Relaxed structures: P6/mmm YSi2(10-10) on Fm-3m SrO(100)

4 cells of YSi2(10-10) on 5 of SrO(100), with [1-210] along [01-3]; the film is strained by +2.4% and +0.1% in the plane and −0.8% along its normal. The learned potential PET-MAD placed the film on the substrate, for up to three pairs of terminations. DFT then relaxed up to 6 Å on each side of the interface, with the rest of the substrate held and the rest of the film rigid, and the same atoms of each slab alone.

The interface (35 O, 32 Si, 35 Sr and 16 Y atoms), relaxed in r2SCAN+rVV10:
118
Lattice="3.6408 7.2816 0 -7.2816 3.6408 0 0 0 44.8" pbc="T T F"
Sr 0 0 6.872
O -1.821 1.816 6.942
Sr -3.641 3.641 6.872
Sr 0 3.641 6.872
O -5.462 5.457 6.942
O -1.822 5.457 6.942
O 1.819 5.457 6.942
Sr -3.641 7.282 6.872
Sr 0 7.282 6.872
O -1.822 9.098 6.942
O -0.001 0.001 9.423
Sr -1.82 1.822 9.422
O -3.642 3.642 9.423
O -0.001 3.642 9.423
Sr -5.461 5.463 9.422
Sr -1.82 5.463 9.422
Sr 1.821 5.463 9.422
O -3.642 7.283 9.423
O -0.001 7.283 9.423
Sr -1.82 9.104 9.422
Sr 0 0 12.003
O -1.82 1.82 12.003
Sr -3.641 3.641 12.003
Sr 0 3.641 12.003
O -5.461 5.461 12.003
O -1.82 5.461 12.003
O 1.82 5.461 12.003
Sr -3.641 7.282 12.003
Sr 0 7.282 12.003
O -1.82 9.102 12.003
O 0 0 14.578
Sr -1.82 1.82 14.578
O -3.641 3.641 14.578
O 0 3.641 14.578
Sr -5.461 5.461 14.578
Sr -1.82 5.461 14.578
Sr 1.82 5.461 14.578
O -3.641 7.282 14.578
O 0 7.282 14.578
Sr -1.82 9.102 14.578
Sr 0 0 17.152
O -1.82 1.82 17.152
Sr -3.641 3.641 17.152
Sr 0 3.641 17.152
O -5.461 5.461 17.152
O -1.82 5.461 17.152
O 1.82 5.461 17.152
Sr -3.641 7.282 17.152
Sr 0 7.282 17.152
O -1.82 9.102 17.152
Sr -1.812 1.833 19.722
O -3.674 3.605 19.748
O 0.001 3.642 19.722
Sr -5.472 5.47 19.721
Sr -1.807 5.454 19.721
Sr 1.815 5.45 19.722
O -3.604 7.319 19.748
O -0.035 7.317 19.75
Sr -1.819 9.103 19.666
O -3.602 10.889 19.75
O -1.826 1.811 22.13
O -5.45 5.461 22.13
O -1.827 5.466 22.13
O 1.833 5.473 22.13
Sr -0.065 0.068 22.325
Sr -3.575 3.709 22.32
Sr -3.701 7.217 22.321
Sr 0.07 7.217 22.322
Sr 0.002 3.642 22.405
O -1.813 9.106 22.96
Y -1.81 9.108 25.036
Si -2.54 2.707 25.279
Si -6.354 4.718 25.288
Si -0.893 6.22 25.291
Si -4.713 8.231 25.279
Y -3.627 5.471 26.392
Y 1.836 7.291 26.45
Y 0.015 3.649 26.544
Si -2.829 2.782 27.529
Si -6.327 4.501 27.545
Si -0.933 6.445 27.545
Si -4.431 8.162 27.531
Si -1.773 4.551 28.748
Si -5.465 6.383 28.748
Si -0.009 8.23 28.748
Si -3.583 9.985 28.747
Y -4.532 3.655 29.943
Y -2.71 7.281 29.943
Y -0.892 1.829 29.955
Y 0.935 5.468 29.955
Si -1.8 4.559 31.015
Si -5.441 6.38 31.015
Si 0.02 8.2 31.015
Si -3.621 10.021 31.015
Si -2.712 2.739 32.174
Si -6.353 4.559 32.174
Si -0.892 6.38 32.174
Si -4.533 8.2 32.174
Y 0.018 3.648 33.282
Y -3.622 5.469 33.282
Y 1.839 7.289 33.282
Y -1.802 9.11 33.282
Si -2.707 2.735 34.479
Si -6.348 4.555 34.479
Si -0.887 6.376 34.479
Si -4.528 8.196 34.479
Si -1.804 4.561 35.669
Si -5.445 6.382 35.669
Si 0.017 8.202 35.669
Si -3.624 10.023 35.669
Y -0.89 1.829 36.858
Y -4.531 3.649 36.858
Y 0.93 5.47 36.858
Y -2.711 7.29 36.858
Si -1.802 4.555 37.941
Si -5.442 6.375 37.941
Si 0.019 8.196 37.941
Si -3.622 10.016 37.941

The strained slab of P6/mmm YSi2(10-10) alone (32 Si and 16 Y atoms), relaxed in r2SCAN+rVV10:
48
Lattice="3.6408 7.2816 0 -7.2816 3.6408 0 0 0 25.92" pbc="T T F"
Si -2.709 2.742 6.679
Si -6.35 4.562 6.679
Si -0.889 6.383 6.679
Si -4.53 8.203 6.679
Y 0.02 3.653 7.775
Y -3.621 5.474 7.775
Y 1.84 7.294 7.775
Y -1.801 9.114 7.775
Si -2.713 2.744 8.931
Si -6.354 4.564 8.932
Si -0.892 6.384 8.931
Si -4.533 8.205 8.932
Si -1.795 4.56 10.111
Si -5.436 6.38 10.111
Si 0.025 8.201 10.111
Si -3.616 10.021 10.111
Y -0.887 1.829 11.309
Y -4.528 3.65 11.309
Y 0.934 5.47 11.309
Y -2.707 7.291 11.309
Si -1.797 4.561 12.383
Si -5.438 6.381 12.383
Si 0.024 8.202 12.383
Si -3.617 10.022 12.383
Si -2.709 2.741 13.541
Si -6.35 4.561 13.541
Si -0.888 6.381 13.541
Si -4.529 8.202 13.541
Y 0.022 3.65 14.649
Y -3.619 5.47 14.649
Y 1.842 7.291 14.649
Y -1.799 9.111 14.649
Si -2.704 2.737 15.847
Si -6.345 4.557 15.847
Si -0.883 6.377 15.847
Si -4.524 8.198 15.847
Si -1.801 4.563 17.036
Si -5.441 6.384 17.036
Si 0.02 8.204 17.036
Si -3.621 10.024 17.036
Y -0.887 1.831 18.226
Y -4.528 3.651 18.226
Y 0.934 5.471 18.226
Y -2.707 7.292 18.226
Si -1.798 4.557 19.308
Si -5.439 6.377 19.308
Si 0.022 8.197 19.308
Si -3.619 10.018 19.308
